Relaxed structures: amorphous Co74P21Ga5

A learned potential made each cell by melting and quenching, and DFT then relaxed it at 0 K.

A cell of the glass, with its volume free (74 Co, 5 Ga and 21 P atoms), relaxed in r2SCAN:
100
Lattice="10.366 0 0 0 10.366 0 0 0 10.366" pbc="T T T"
Co 6.553 6.345 0.198
Co 9.817 2.614 0.336
P 8.164 4.167 0.297
Co 0.193 0.328 0.507
P 2.478 10.194 0.53
Co 6.136 3.473 0.741
Co 1.52 6.353 0.735
P 4.878 7.813 0.726
Co 6.416 9.409 0.833
Co 3.697 1.491 1.137
Co 4.478 5.525 1.339
Co 7.821 1.559 1.356
Co 9.62 7.072 1.475
Co 1.13 8.617 1.54
Co 10.31 4.747 1.562
P 7.562 7.743 1.662
Co 9.054 9.465 1.677
P 5.621 0.823 1.768
Co 1.677 2.756 1.884
Co 4.017 9.507 2.065
Co 3.211 7.251 2.261
Co 8.321 3.697 2.407
Ga 2.307 4.895 2.417
Co 4.235 3.434 2.528
Co 1.774 0.383 2.586
Co 9.951 1.473 2.605
Co 5.731 7.282 2.718
Ga 6.261 4.814 2.983
Co 6.333 2.239 3.187
P 9.158 5.611 3.224
Co 0.941 6.857 3.152
Co 8.071 0.171 3.392
P 2.195 8.851 3.532
Co 3.841 1.41 3.687
Co 8.381 7.629 3.696
Co 5.769 10.053 3.684
Co 10.268 9.364 3.847
Co 0.117 3.827 3.887
Co 4.121 5.645 3.927
P 1.371 1.989 4.022
Ga 8.501 2.383 4.3
Co 2.689 3.645 4.623
Co 4.106 8.303 4.56
P 6.292 7.972 4.71
P 2.082 5.866 4.835
Co 5.14 3.304 4.92
Co 7.999 4.653 4.873
Co 10.148 6.16 5.077
Co 1.826 0.181 5.176
Co 6.714 1.202 5.376
Co 7.782 9.396 5.412
P 4.678 0.076 5.513
Co 1.58 7.985 5.463
Co 9.641 0.677 5.551
Ga 5.801 5.505 5.672
P 9.563 8.127 5.762
Co 0.844 2.608 6.111
Co 7.577 6.922 6.144
Co 3.5 1.826 6.227
P 9.722 4.492 6.314
Co 3.593 6.646 6.308
Co 8.725 2.602 6.657
P 6.541 2.923 6.709
Ga 3.79 4.233 6.824
Co 1.452 5.147 6.805
Co 0.449 9.496 6.945
Co 5.794 8.624 7.012
Co 3.297 9.562 6.982
P 1.845 0.975 7.365
Co 7.901 0.611 7.478
Co 5.511 0.811 7.476
Co 7.798 4.703 7.533
Co 9.722 6.523 7.489
Co 8.357 8.668 7.638
Co 1.868 7.635 7.851
Co 5.618 6.123 7.995
Co 2.109 3.139 8.143
P 4.055 7.673 8.208
Co 10.257 1.414 8.38
Co 10.054 3.853 8.44
P 7.642 6.744 8.482
Co 5.433 3.136 8.552
Co 3.121 5.596 8.822
Co 3.697 1.408 8.871
P 0.921 5.865 8.884
P 6.685 9.622 8.916
P 9.854 9.604 8.938
Co 7.88 2.629 9.036
Co 1.698 9.856 8.96
Co 4.552 9.54 9.339
P 5.093 4.931 9.678
Co 0.344 7.83 9.735
Co 9.178 5.815 9.811
Co 8.316 0.365 9.877
Co 5.923 1.244 9.92
Co 8.289 8.181 10.024
Co 1.734 1.843 10.062
Co 1.363 4.171 10.197
Co 2.913 8.016 10.17
Co 3.56 3.476 10.323

A cell of the glass, with its volume free (74 Co, 5 Ga and 21 P atoms), relaxed in r2SCAN:
100
Lattice="10.325 0 0 0 10.325 0 0 0 10.325" pbc="T T T"
Co 9.783 6.571 0.058
Co 7.838 7.958 0.216
Ga 1.364 1.011 0.262
Co 8.405 2.656 0.295
Co 1.722 5.488 0.501
Co 8.809 0.241 0.557
Co 7.709 5.046 0.805
Co 2.861 9.701 1.035
Ga 4.142 1.496 1.07
Co 6.049 3.221 1.063
Co 5.275 9.02 1.138
Co 2.464 3.305 1.171
Co 6.467 0.878 1.284
Co 5.932 6.811 1.26
Co 3.187 7.216 1.295
Co 4.249 5.022 1.506
Co 0.058 2.314 1.709
P 9.372 8.584 1.671
Ga 10.123 4.906 1.861
Co 0.867 7.302 1.974
P 8.046 3.336 2.329
Co 0.565 10.079 2.253
Co 8.447 6.687 2.423
Co 7.459 9.073 2.565
Co 8.515 1.168 2.724
Co 2.387 1.311 2.725
Co 6.362 4.918 2.871
Co 2.292 5.404 2.853
P 2.501 8.783 2.92
Co 4.402 10.11 3.107
Co 4.606 3.017 3.171
P 1.514 3.32 3.199
P 6.505 7.263 3.319
P 6.441 0.494 3.425
Co 4.259 7.283 3.369
Co 9.662 3.19 3.846
Co 9.962 8.438 3.806
P 4.398 5.135 3.989
Co 6.915 2.622 4.081
Co 10.254 5.861 4.07
P 9.963 0.575 4.223
Co 1.893 7.271 4.395
Ga 8.073 4.952 4.467
P 3.219 0.753 4.741
Co 1.451 9.76 4.682
Co 8.182 7.496 4.834
Co 6.093 8.916 4.776
Co 1.41 2.01 4.916
Co 2.76 4.094 4.97
Co 7.836 0.319 5.091
Co 5.343 1.08 5.247
Co 6.055 6.192 5.193
Co 3.675 8.868 5.282
Co 5.226 3.768 5.631
P 10.176 3.919 5.839
Co 3.648 6.339 5.821
P 10.213 7.337 5.772
Co 9.712 1.765 6.057
Co 1.266 5.571 6.119
Co 9.706 9.438 6.197
Co 3.398 2.246 6.299
Co 7.136 2.434 6.518
Co 9.035 5.646 6.612
P 5.42 7.871 6.564
Co 1.66 8.289 6.73
P 7.084 4.631 6.8
Co 1.509 0.64 6.888
Co 7.578 7.796 7.044
Co 3.842 0.059 7.129
P 8.288 0.729 7.226
Co 6.297 9.971 7.191
Co 1.275 3.074 7.291
Co 3.446 4.333 7.445
Co 5.481 5.858 7.678
P 2.435 6.306 7.724
Co 9.093 3.342 7.772
Co 3.764 7.963 7.818
Ga 5.242 2.151 7.886
Co 9.807 7.451 8.107
P 0.415 9.425 8.141
Co 0.576 5.262 8.521
Co 10.091 1.169 8.615
Co 8.501 9.412 8.589
Co 2.898 1.881 8.752
Co 7.736 6.282 8.835
Co 6.897 3.86 8.88
Co 2.396 9.835 8.912
Co 7.274 1.379 9.022
Co 5.901 7.995 9.07
P 2.352 4.013 9.325
Co 4.775 0.145 9.433
P 9.043 4.572 9.513
Co 3.758 5.995 9.51
Co 1.676 7.435 9.471
Co 0.398 3.154 9.83
Co 4.436 3.51 9.761
P 5.79 5.372 9.923
P 3.824 8.382 9.904
P 6.803 9.81 9.976
Co 0.231 9.075 10.251

A cell of the glass, with its volume free (74 Co, 5 Ga and 21 P atoms), relaxed in r2SCAN:
100
Lattice="10.3358 0 0 0 10.3358 0 0 0 10.3358" pbc="T T T"
P 7.143 2.942 0.024
Co 5.338 4.172 0.107
Co 3.575 5.943 0.066
Co 3.036 3.509 0.225
Co 9.268 3.933 0.424
Co 10.079 9.183 0.528
P 5.643 10.143 0.575
Co 1.24 4.886 0.747
Co 1.83 7.724 0.696
Ga 9.085 1.148 0.79
Co 0.841 2.324 0.927
Co 7.654 9.355 0.943
P 9.911 6.27 0.953
Co 7.723 5.755 1.215
Co 1.942 10.172 1.235
Co 4.907 8.106 1.315
P 2.848 1.78 1.615
Co 6.796 1.423 1.668
Co 4.199 0.135 2.095
Co 5.319 5.577 2.131
P 3.335 6.771 2.062
P 6.88 7.566 2.073
Co 7.054 3.786 2.161
Co 4.685 2.98 2.26
Co 2.965 4.708 2.316
Co 9.186 7.778 2.304
P 0.801 8.962 2.632
Co 9.173 2.527 2.703
Co 9.433 5.03 2.784
Co 1.15 6.632 2.757
Co 8.618 0.087 2.949
Ga 0.953 3.54 3.045
Co 6.329 9.732 2.96
Co 0.979 1.002 3.142
Co 3.014 8.636 3.06
P 5.507 1.347 3.592
Co 7.198 5.997 3.695
Co 5.361 7.722 3.787
Co 3.382 1.536 3.903
Co 7.381 2.077 4.093
P 3.419 3.688 4.136
Co 7.789 8.304 4.098
Co 3.655 6.14 4.212
P 8.035 4.095 4.275
Co 5.612 4.168 4.346
Co 9.979 9.246 4.421
Ga 9.69 6.604 4.588
Co 1.623 5.109 4.746
Co 4.7 9.958 4.849
Ga 9.742 1.355 4.943
Co 1.585 7.633 4.939
Co 2.04 10.075 4.936
Co 7.411 0.032 5.251
Co 9.953 3.964 5.265
P 3.62 8.152 5.262
Co 1.828 2.502 5.461
Co 5.403 1.969 5.802
Co 5.511 6.243 5.805
P 6.546 8.224 5.837
P 3.359 1.026 6.168
Co 3.739 4.245 6.23
Co 7.949 5.476 6.153
Co 8.774 8.073 6.335
P 0.59 8.954 6.34
Co 7.926 2.88 6.369
P 6.096 4.269 6.587
Co 3.133 6.499 6.682
P 1.368 4.189 6.805
Co 0.636 6.397 6.845
Co 9.248 0.232 7.054
Co 0.095 2.272 7.128
Co 4.784 8.494 7.101
P 6.865 1.157 7.227
Co 1.567 0.356 7.357
Co 7.103 9.453 7.573
Co 9.563 4.413 7.684
Co 6.738 6.964 7.809
P 8.939 6.553 7.902
Co 4.652 0.612 7.973
Co 4.962 5.21 8.243
Ga 3.727 2.937 8.324
Co 6.144 2.899 8.315
Co 10.333 8.529 8.347
Co 2.435 5.059 8.5
Co 8.671 2.491 8.746
Co 2.211 7.499 8.655
P 4.388 7.32 8.834
Co 0.864 3.322 9.139
Co 7.594 4.92 9.095
Co 0.022 0.823 9.193
P 8.574 9.566 9.2
Co 0.29 6.074 9.259
Co 6.043 8.664 9.404
Co 7.004 0.792 9.481
P 1.567 9.539 9.514
Co 2.426 1.292 9.551
Co 3.744 9.455 9.799
Co 8.416 7.389 9.874
Co 6.034 6.453 10.172
Co 4.723 1.697 10.298

A cell of the glass, with its volume free (74 Co, 5 Ga and 21 P atoms), relaxed in r2SCAN:
100
Lattice="10.3624 0 0 0 10.3624 0 0 0 10.3624" pbc="T T T"
Co 1.805 5.594 0.141
Co 9.624 5.708 0.19
P 4.991 2.32 0.267
Ga 1.376 1.4 0.618
Ga 0.81 7.658 0.612
Co 10.231 9.751 0.865
Co 2.658 9.669 1.205
Co 5.126 0.082 1.252
Co 9.493 1.826 1.305
Co 4.446 5.907 1.279
Co 7.719 10.256 1.301
Co 6.855 2.232 1.397
P 10.098 3.888 1.382
Co 6.978 5.516 1.424
P 4.402 8.278 1.501
Co 6.581 8.115 1.683
P 2.771 4.544 1.823
Co 3.379 1.586 1.855
Ga 8.96 7.361 2.038
Co 4.85 3.601 2.091
Co 2.543 7.117 2.235
Co 0.925 5.255 2.749
P 9.508 0.153 2.769
Co 8.88 5.028 2.751
Co 1.253 0.708 2.986
Co 0.673 8.695 3.063
P 5.634 5.338 3.228
Co 7.765 1.288 3.421
Co 4.939 7.352 3.402
Ga 5.993 9.622 3.442
Co 5.129 1.52 3.481
Co 2.667 3.14 3.532
Co 7.13 3.647 3.473
Co 3.21 9.166 3.506
Co 9.963 2.785 3.599
Co 8.271 8.925 3.743
Co 3.337 5.486 3.853
Co 7.325 6.59 3.86
P 3.126 0.888 4.234
Co 9.734 6.837 4.325
Co 1.807 7.154 4.504
Co 4.847 3.809 4.644
P 0.929 4.297 4.742
Co 9.745 0.245 4.997
P 6.374 2.255 5.082
Co 9.039 4.615 5.061
Co 1.384 1.919 5.205
P 3.902 7.741 5.217
Co 1.676 9.722 5.22
Co 7.117 0.126 5.436
Co 6.293 8.209 5.545
Co 8.579 2.28 5.626
Co 5.453 5.95 5.559
Co 4.143 1.912 5.885
Co 2.705 3.83 5.952
P 0.362 7.937 5.95
Co 4.107 9.783 5.962
Co 6.995 4.157 6.111
Co 8.62 8.68 6.058
Co 7.974 6.449 6.179
Co 0.624 5.823 6.371
Co 3.141 6.048 6.435
P 0.03 1.344 6.858
Co 0.247 3.529 6.876
Co 6.463 1.877 7.183
Co 4.703 4.003 7.203
Co 0.404 9.564 7.294
Co 2.307 0.843 7.385
Co 6.095 9.751 7.442
Co 8.353 0.237 7.524
Co 4.641 7.712 7.493
P 2.815 9.042 7.616
P 4.592 0.968 7.801
Co 6.237 5.794 7.828
Co 9.648 7.362 7.936
Co 8.751 2.609 8.048
Co 8.698 5.02 7.965
Co 7.249 7.907 7.991
Co 2.203 4.521 8.126
Co 1.813 7.177 8.243
P 6.81 3.652 8.332
P 0.369 5.493 8.609
P 2.055 2.494 8.738
Ga 4.016 5.686 8.974
Co 10.265 0.973 9.08
P 9.767 9.206 9.155
Co 4.41 9.36 9.307
Co 1.747 9.572 9.424
Co 6.276 0.836 9.512
Co 3.487 1.106 9.684
Co 0.372 3.496 9.684
P 7.607 5.925 9.664
P 8.29 1.497 9.916
Co 5.768 7.126 9.921
P 6.576 9.158 9.978
Co 5.737 4.354 10.07
Co 3.191 7.587 10.178
Co 8.363 7.982 10.19
Co 3.24 3.576 10.306
Co 8.232 3.702 10.285
